Relaxed surfaces of Lu2Ti3O7S2 (Pbcm)

Miller indices refer to the conventional cell with roughly a = 7.4 Å, b = 31.7 Å, c = 3.7 Å. A slab's termination, or an adsorbate's site, needn't be the most stable one. Unless it was free, the lattice is the bulk crystal's, which may come from another functional.

A (010) slab (8 Lu, 28 O, 8 S and 12 Ti atoms), relaxed in r2SCAN:
56
Lattice="3.7394 0 0 0 7.4219 0 0 0 45.0061" pbc="T T F"
S 2.805 2.872 7.584
S 2.805 6.5 7.586
Lu 0.935 0.977 8.519
Lu 0.935 4.685 8.588
O 2.805 0.975 9.912
O 0.935 2.821 10.034
O 0.935 6.551 10.035
O 2.805 4.686 10.137
Ti 2.805 2.804 10.523
Ti 2.805 6.568 10.52
O 2.805 2.469 12.299
O 2.805 6.904 12.298
Ti 2.805 0.973 13.334
O 0.935 0.994 13.802
O 2.805 0.913 15.319
Ti 0.935 0.934 15.786
O 0.935 2.43 16.812
O 0.935 6.848 16.809
Ti 0.935 2.759 18.591
Ti 0.935 6.526 18.582
O 0.935 4.642 18.995
O 2.805 2.778 19.086
O 2.805 6.502 19.097
O 0.935 0.926 19.209
Lu 2.805 0.933 20.647
Lu 2.805 4.638 20.578
S 0.935 2.821 21.481
S 0.935 6.461 21.504
S 2.805 0.961 23.502
S 2.805 4.601 23.525
Lu 0.935 2.784 24.428
Lu 0.935 6.489 24.359
O 2.805 6.496 25.797
O 0.935 0.92 25.909
O 0.935 4.644 25.92
O 2.805 2.78 26.011
Ti 2.805 0.896 26.424
Ti 2.805 4.663 26.415
O 2.805 0.574 28.197
O 2.805 4.992 28.194
Ti 2.805 6.488 29.22
O 0.935 6.509 29.687
O 2.805 6.428 31.204
Ti 0.935 6.449 31.672
O 0.935 0.518 32.708
O 0.935 4.953 32.707
Ti 0.935 0.854 34.486
Ti 0.935 4.618 34.483
O 0.935 2.736 34.869
O 2.805 0.871 34.971
O 2.805 4.601 34.972
O 0.935 6.447 35.094
Lu 2.805 2.737 36.418
Lu 2.805 6.445 36.487
S 0.935 0.922 37.42
S 0.935 4.55 37.422
